Relaxed structures from a DFT study of In on P's site at the P core of the perfect 60° dislocation in InP (F-43m)

They can include metastable forms and reference structures, such as a clean host or a free molecule. Learned potentials proposed many of the starting structures, and made any amorphous part.

The defect in the dipole's cell (In289P287, charge -2, net moment 1.2 μB), relaxed in r2SCAN:
576
Lattice="19.6787 -20.5315 -0.9592 23.5939 20.5315 0.4259 0 0 16.707" pbc="T T T"
P 25.752 -0.471 -0.329
P 23.925 -3.846 -0.042
In 19.036 -2.98 -0.031
In 26.341 -2.987 -0.043
P 21.707 -7.259 0.136
P 29.09 -7.176 0.145
In 24.113 -6.405 0.103
P 16.687 -3.877 0.084
P 31.584 -3.558 0.087
P 21.529 -17.537 0.196
In 23.989 -16.669 0.195
P 24.144 -14.096 0.218
In 26.582 -13.237 0.226
P 26.641 -10.653 0.195
In 21.777 -9.82 0.202
In 29.078 -9.784 0.223
In 16.89 -6.421 0.222
In 31.521 -6.205 0.195
P 11.316 -0.773 0.206
In 16.811 -16.695 0.254
P 16.954 -14.139 0.326
In 19.347 -13.25 0.253
P 19.378 -10.692 0.259
In 14.614 -9.861 0.394
P 14.537 -7.327 0.419
In 12.012 -3.257 0.398
In 34.217 -2.882 0.395
P 12.241 -10.737 0.523
In 9.83 -6.786 0.558
P 42.162 -0.475 0.564
P 35.044 -0.42 0.648
In 37.502 0.416 0.58
P 7.394 -7.395 0.731
P 9.779 -4.328 0.669
P 38.011 2.942 0.756
In 5.325 -2.97 0.904
In 33.443 4.041 0.938
In 35.857 7.277 0.88
P 33.439 6.552 0.997
P 5.836 -0.446 1.07
In 1.338 0.46 1.096
P 9.177 2.968 1.14
P 31.077 3.202 1.123
In 31 10.628 1.088
In 28.649 7.332 1.19
P 28.598 9.852 1.204
In 8.226 0.492 1.259
In 11.762 3.643 1.316
P 11.773 6.281 1.276
P 26.301 6.404 1.309
In 14.192 7.224 1.338
P 14.21 9.836 1.265
P 21.484 9.804 1.341
In 16.648 10.676 1.328
In 23.881 10.682 1.303
P 23.942 13.238 1.332
P 16.728 13.256 1.322
In 26.333 14.14 1.283
In 26.451 3.859 1.37
P 19.116 6.384 1.392
In 21.521 7.244 1.376
In 19.174 14.091 1.358
P 19.409 16.65 1.418
P 26.513 16.688 1.368
In 21.864 17.542 1.422
P 16.861 2.953 1.471
P 24.103 2.951 1.483
In 19.269 3.82 1.491
P 14.877 -0.53 1.635
P 22.154 -0.468 1.747
P 29.309 -0.424 1.713
In 17.249 0.402 1.69
In 24.522 0.418 1.726
In 31.462 0.801 1.837
In 22.656 -2.993 2.022
P 20.271 -3.854 2.069
P 27.674 -3.797 2.079
In 30.125 -2.884 2.113
P 25.37 -7.237 2.203
In 20.48 -6.406 2.218
In 27.795 -6.37 2.218
In 15.457 -3.014 2.152
P 17.947 -17.577 2.334
In 20.365 -16.668 2.292
P 20.529 -14.107 2.336
In 22.946 -13.236 2.306
P 22.992 -10.669 2.291
P 30.28 -10.696 2.327
In 25.411 -9.809 2.279
P 18.101 -7.283 2.303
P 32.732 -7.148 2.308
In 15.801 -13.256 2.424
In 18.184 -9.832 2.351
In 35.207 -6.381 2.448
P 15.805 -10.715 2.464
In 13.329 -6.479 2.516
P 13.167 -3.948 2.542
P 35.403 -3.81 2.492
In 11.047 -9.934 2.634
In 37.918 -2.998 2.552
In 10.214 -0.83 2.612
P 10.995 -7.427 2.697
In 8.804 -3.204 2.727
P 38.6 -0.497 2.665
In 41.042 0.422 2.658
In 6.288 -6.473 2.836
In 34.034 0.642 2.775
P 6.409 -3.951 2.931
In 36.938 3.888 2.858
P 34.547 3.132 3.003
P 37.012 6.42 2.952
In 32.253 7.352 3.104
P 2.458 -0.433 3.187
P 5.508 2.985 3.238
In 29.921 4.042 3.222
P 32.216 9.865 3.167
In 4.936 0.444 3.261
In 8.015 3.839 3.253
P 8.106 6.42 3.284
P 29.857 6.555 3.269
In 10.571 7.222 3.347
In 27.44 10.714 3.305
In 13.01 10.766 3.338
P 13.162 2.891 3.43
P 15.466 6.394 3.442
In 25.114 7.269 3.402
P 17.869 9.818 3.422
P 25.063 9.818 3.385
In 20.289 10.668 3.43
P 20.368 13.231 3.443
P 27.478 13.246 3.35
In 22.783 14.111 3.431
P 27.645 3.003 3.465
In 15.581 3.814 3.526
P 22.734 6.389 3.469
In 17.889 7.246 3.471
P 23.014 16.666 3.503
In 25.434 17.586 3.482
P 20.519 2.964 3.599
In 22.901 3.834 3.56
In 13.702 0.352 3.712
P 18.545 -0.456 3.812
P 25.753 -0.468 3.847
In 20.92 0.421 3.803
In 28.086 0.489 3.765
P 23.925 -3.844 4.134
In 19.039 -2.978 4.137
In 26.341 -2.984 4.133
P 16.696 -3.888 4.24
P 21.707 -7.259 4.311
P 29.09 -7.175 4.324
In 24.113 -6.403 4.279
P 31.582 -3.557 4.264
P 21.535 -17.536 4.372
In 16.809 -16.693 4.43
In 23.997 -16.661 4.361
P 24.146 -14.091 4.394
In 19.346 -13.248 4.429
In 26.587 -13.24 4.412
P 19.377 -10.69 4.434
P 26.643 -10.655 4.376
In 21.776 -9.82 4.378
In 29.078 -9.783 4.405
In 16.896 -6.429 4.391
In 31.52 -6.204 4.373
P 16.954 -14.137 4.501
In 14.619 -9.866 4.561
P 14.542 -7.335 4.573
In 34.215 -2.881 4.572
P 12.245 -10.738 4.702
In 12.042 -3.113 4.711
P 11.604 -0.608 4.686
P 42.166 -0.47 4.743
In 9.813 -6.59 4.803
P 35.039 -0.417 4.824
In 37.498 0.417 4.757
P 7.408 -7.339 4.922
P 9.748 -4.098 4.912
P 38.009 2.943 4.932
In 5.417 -2.932 5.031
In 33.442 4.042 5.115
In 35.855 7.277 5.055
P 6.302 -0.5 5.197
In 9.041 0.453 5.174
P 33.439 6.553 5.175
In 1.34 0.458 5.275
P 9.31 3.011 5.347
P 31.076 3.202 5.302
In 31.018 10.676 5.271
In 28.658 7.354 5.368
P 14.22 9.856 5.443
P 28.617 9.878 5.384
In 11.855 3.708 5.491
In 26.456 3.869 5.549
P 11.802 6.327 5.451
P 26.311 6.416 5.487
In 14.216 7.252 5.515
P 21.492 9.814 5.518
In 16.658 10.688 5.506
In 23.89 10.691 5.48
P 23.961 13.247 5.508
P 16.734 13.266 5.5
In 19.18 14.096 5.535
In 26.357 14.15 5.451
P 26.59 16.694 5.531
P 16.877 2.967 5.649
P 19.125 6.399 5.571
In 21.529 7.254 5.555
P 19.416 16.654 5.596
In 21.871 17.544 5.6
P 24.109 2.958 5.662
In 19.28 3.837 5.669
P 15.039 -0.536 5.817
P 22.159 -0.46 5.929
P 29.307 -0.423 5.891
In 17.357 0.43 5.903
In 24.527 0.424 5.905
In 31.458 0.803 6.025
P 20.274 -3.851 6.241
In 22.657 -2.987 6.198
P 27.673 -3.796 6.256
In 15.517 -3.024 6.331
In 30.123 -2.884 6.292
P 25.369 -7.237 6.379
In 20.481 -6.403 6.393
In 27.794 -6.368 6.396
P 17.948 -17.576 6.507
In 20.365 -16.664 6.461
P 20.528 -14.104 6.511
In 22.945 -13.235 6.482
P 22.991 -10.668 6.467
P 30.279 -10.702 6.508
In 18.185 -9.83 6.527
In 25.411 -9.809 6.457
P 18.103 -7.282 6.479
P 32.731 -7.149 6.486
In 15.801 -13.253 6.598
P 15.806 -10.713 6.638
In 35.206 -6.382 6.625
In 13.368 -6.526 6.692
P 13.25 -4.011 6.728
P 35.402 -3.81 6.668
In 37.917 -2.999 6.726
In 11.046 -9.922 6.8
P 38.599 -0.498 6.839
In 41.039 0.423 6.832
P 11.009 -7.412 6.863
In 6.286 -6.44 7.027
In 34.034 0.643 6.954
In 36.937 3.891 7.034
P 6.369 -3.906 7.141
In 8.765 -3.149 7.052
P 37.012 6.422 7.127
P 34.547 3.132 7.18
P 2.558 -0.439 7.31
In 5.087 0.408 7.27
In 32.254 7.359 7.28
P 32.217 9.873 7.344
P 5.524 2.97 7.388
In 8.02 3.8 7.439
In 29.922 4.048 7.399
P 29.859 6.561 7.446
P 9.536 -0.705 7.464
P 8.117 6.392 7.458
In 10.575 7.215 7.529
In 27.447 10.728 7.484
In 13.009 10.764 7.518
P 27.481 13.264 7.535
P 13.154 2.855 7.6
P 27.646 3.006 7.643
P 15.461 6.377 7.618
P 22.739 6.396 7.647
In 25.12 7.277 7.579
P 17.869 9.814 7.599
P 25.071 9.828 7.563
In 20.289 10.668 7.608
P 20.374 13.232 7.619
In 22.792 14.114 7.603
In 25.473 17.59 7.625
In 13.561 0.269 7.708
In 15.57 3.788 7.707
In 22.905 3.842 7.738
In 17.883 7.24 7.651
P 23.043 16.669 7.668
P 20.524 2.969 7.778
In 28.084 0.491 7.943
P 18.584 -0.455 8.025
P 25.752 -0.464 8.029
In 20.948 0.431 8.002
P 23.925 -3.839 8.31
In 19.063 -2.981 8.323
In 26.342 -2.981 8.311
P 16.723 -3.89 8.435
P 31.581 -3.558 8.441
P 21.538 -17.541 8.535
In 23.999 -16.68 8.515
P 26.642 -10.665 8.55
P 21.707 -7.254 8.487
P 29.088 -7.178 8.501
In 24.112 -6.398 8.454
In 16.81 -16.692 8.602
P 24.147 -14.105 8.561
In 26.588 -13.254 8.578
In 19.345 -13.245 8.603
P 19.378 -10.687 8.61
In 21.776 -9.815 8.552
In 29.076 -9.788 8.582
In 16.909 -6.43 8.575
In 31.518 -6.206 8.551
P 11.411 -0.671 8.625
P 16.955 -14.137 8.674
In 14.626 -9.877 8.745
In 34.213 -2.883 8.748
P 14.561 -7.35 8.766
In 12.063 -3.119 8.807
P 12.245 -10.73 8.869
P 42.196 -0.474 8.896
In 37.495 0.415 8.929
In 9.822 -6.619 8.968
P 35.039 -0.42 8.999
P 7.408 -7.338 9.099
P 9.786 -4.128 9.114
P 38.012 2.938 9.103
In 35.855 7.282 9.229
In 5.364 -2.94 9.255
In 33.443 4.045 9.292
In 1.388 0.449 9.393
P 33.44 6.555 9.35
In 31.016 10.677 9.448
P 6.072 -0.457 9.458
In 8.594 0.397 9.538
P 9.229 2.909 9.546
P 31.078 3.205 9.478
In 28.659 7.355 9.547
P 11.779 6.266 9.626
P 14.211 9.832 9.619
P 28.616 9.878 9.562
In 26.346 14.152 9.635
In 11.804 3.621 9.66
In 26.455 3.871 9.726
P 19.119 6.388 9.748
P 26.311 6.418 9.665
In 14.193 7.219 9.687
In 21.523 7.248 9.732
P 21.489 9.809 9.696
In 16.648 10.676 9.681
In 23.887 10.689 9.657
P 23.953 13.245 9.687
P 16.731 13.256 9.675
In 19.177 14.092 9.708
P 26.548 16.7 9.723
P 16.863 2.956 9.829
P 24.109 2.959 9.84
In 19.269 3.823 9.846
P 19.42 16.651 9.765
In 21.879 17.544 9.758
P 14.921 -0.551 9.918
In 17.264 0.407 10.046
P 22.166 -0.461 10.125
P 29.309 -0.422 10.067
In 24.532 0.426 10.092
In 31.462 0.803 10.189
P 20.284 -3.852 10.431
P 27.673 -3.796 10.434
In 22.666 -2.988 10.382
In 15.497 -3.011 10.496
In 30.124 -2.884 10.468
In 20.365 -16.668 10.627
In 22.942 -13.237 10.646
P 22.989 -10.668 10.639
In 25.406 -9.803 10.623
P 25.367 -7.232 10.553
In 20.489 -6.404 10.575
In 27.793 -6.368 10.571
P 17.947 -17.578 10.679
P 20.525 -14.107 10.683
P 30.277 -10.718 10.681
In 18.191 -9.833 10.707
P 18.111 -7.283 10.663
P 32.73 -7.158 10.661
In 15.808 -13.265 10.777
P 15.816 -10.726 10.816
In 35.204 -6.387 10.8
P 35.403 -3.814 10.841
In 13.359 -6.508 10.857
P 13.222 -3.988 10.873
In 37.918 -3.001 10.896
In 11.047 -9.927 10.972
P 11.009 -7.417 11.037
P 38.603 -0.5 11.006
In 41.045 0.42 10.98
In 34.034 0.641 11.128
In 6.285 -6.447 11.207
In 8.774 -3.177 11.241
In 36.942 3.881 11.206
P 6.373 -3.912 11.33
P 37.019 6.41 11.291
P 34.55 3.129 11.353
P 2.459 -0.433 11.51
In 4.926 0.459 11.528
In 32.255 7.356 11.456
P 32.218 9.871 11.518
P 5.485 2.991 11.58
In 7.993 3.796 11.625
In 29.923 4.045 11.576
P 8.105 6.385 11.635
P 29.859 6.559 11.623
P 9.518 -0.737 11.669
In 10.569 7.193 11.701
P 25.067 9.824 11.74
In 27.443 10.725 11.661
In 13.005 10.753 11.692
P 27.479 13.262 11.713
P 13.136 2.838 11.78
P 27.647 3.005 11.819
P 15.45 6.368 11.794
P 22.733 6.389 11.823
In 17.874 7.231 11.826
In 25.114 7.273 11.756
P 17.861 9.805 11.775
In 20.281 10.661 11.783
P 20.363 13.225 11.796
In 22.778 14.108 11.781
P 23.009 16.664 11.848
In 25.427 17.587 11.817
In 13.557 0.258 11.889
In 15.55 3.782 11.881
In 22.896 3.834 11.915
P 20.513 2.963 11.956
In 28.09 0.491 12.122
P 18.519 -0.459 12.183
P 25.759 -0.466 12.209
In 20.899 0.421 12.171
P 23.928 -3.844 12.494
In 19.045 -2.977 12.496
In 26.344 -2.984 12.49
In 24.113 -6.403 12.634
P 16.703 -3.881 12.605
P 31.584 -3.56 12.616
P 21.519 -17.535 12.715
In 23.973 -16.648 12.704
P 24.137 -14.081 12.738
In 26.576 -13.225 12.74
P 26.637 -10.645 12.717
In 21.777 -9.823 12.731
P 21.708 -7.26 12.67
P 29.09 -7.179 12.675
In 16.905 -6.424 12.748
In 31.52 -6.207 12.724
In 16.814 -16.698 12.782
In 19.348 -13.252 12.783
P 19.378 -10.692 12.793
In 29.078 -9.788 12.753
P 11.408 -0.663 12.817
P 16.955 -14.142 12.858
In 14.63 -9.882 12.913
P 14.56 -7.353 12.922
In 34.218 -2.882 12.923
P 12.258 -10.763 13.022
In 12.053 -3.118 12.973
In 9.82 -6.637 13.146
P 42.138 -0.474 13.076
In 37.507 0.414 13.104
P 35.046 -0.42 13.174
P 7.406 -7.349 13.275
P 9.789 -4.146 13.3
P 38.012 2.94 13.284
In 5.337 -2.939 13.432
In 35.862 7.255 13.394
In 33.443 4.036 13.465
P 33.441 6.546 13.523
P 6.018 -0.453 13.636
In 1.298 0.466 13.582
In 31.016 10.666 13.624
In 8.555 0.364 13.731
P 9.202 2.886 13.722
P 31.079 3.194 13.652
In 28.655 7.35 13.722
P 28.613 9.873 13.738
In 11.773 3.601 13.834
P 11.77 6.251 13.806
P 26.308 6.413 13.84
P 14.205 9.824 13.796
In 23.879 10.684 13.833
In 26.337 14.145 13.812
In 26.453 3.865 13.902
P 19.11 6.38 13.924
In 14.184 7.209 13.865
In 21.515 7.241 13.907
P 21.482 9.803 13.871
In 16.643 10.669 13.858
P 16.724 13.25 13.852
P 23.945 13.241 13.863
In 19.169 14.087 13.886
P 19.403 16.647 13.944
P 26.529 16.693 13.897
In 21.854 17.539 13.942
P 16.844 2.949 14.005
P 24.105 2.954 14.015
In 19.255 3.815 14.023
P 14.857 -0.547 14.15
P 29.313 -0.426 14.245
In 17.223 0.397 14.228
P 22.148 -0.466 14.286
In 24.518 0.42 14.261
In 31.466 0.797 14.38
P 20.268 -3.853 14.605
P 27.676 -3.798 14.61
In 22.653 -2.992 14.557
In 30.127 -2.887 14.644
P 25.37 -7.237 14.732
In 27.795 -6.37 14.747
In 15.496 -3.007 14.678
In 20.365 -16.671 14.818
In 22.945 -13.238 14.837
P 22.991 -10.67 14.822
In 25.41 -9.809 14.806
P 18.099 -7.279 14.842
P 32.73 -7.155 14.837
In 20.48 -6.405 14.751
P 17.947 -17.58 14.863
P 20.528 -14.109 14.866
P 30.278 -10.71 14.856
In 18.183 -9.83 14.885
In 15.802 -13.255 14.957
P 15.804 -10.712 15.002
In 13.367 -6.539 15.022
In 35.204 -6.386 14.977
P 13.233 -4.019 15.015
P 35.401 -3.813 15.02
In 11.06 -9.995 15.126
In 37.915 -3 15.08
P 11.038 -7.498 15.166
P 38.599 -0.5 15.193
In 41.041 0.419 15.185
In 34.043 0.642 15.306
In 6.276 -6.466 15.382
In 8.739 -3.21 15.416
In 36.941 3.888 15.388
P 6.339 -3.932 15.497
P 34.55 3.132 15.532
P 37.012 6.42 15.48
In 32.25 7.338 15.628
P 2.392 -0.43 15.673
In 4.83 0.487 15.664
P 5.473 3.003 15.75
In 29.92 4.035 15.748
P 32.217 9.85 15.69
In 7.975 3.856 15.77
P 8.093 6.432 15.792
P 29.854 6.547 15.796
In 27.436 10.717 15.836
P 9.331 -0.739 15.924
In 10.565 7.204 15.871
In 25.111 7.268 15.931
P 25.06 9.818 15.915
In 13.006 10.758 15.867
P 27.468 13.252 15.888
P 13.113 2.849 15.975
P 27.643 2.998 15.994
P 15.445 6.364 15.973
P 22.731 6.385 15.998
In 17.871 7.227 16.003
P 17.858 9.802 15.952
In 20.279 10.658 15.96
P 20.359 13.222 15.972
In 22.773 14.105 15.958
P 22.997 16.661 16.026
In 25.413 17.582 15.994
P 20.512 2.96 16.127
In 15.547 3.779 16.065
In 22.896 3.83 16.09
In 13.548 0.301 16.172
P 18.52 -0.462 16.347
In 20.9 0.418 16.34
In 28.084 0.484 16.294
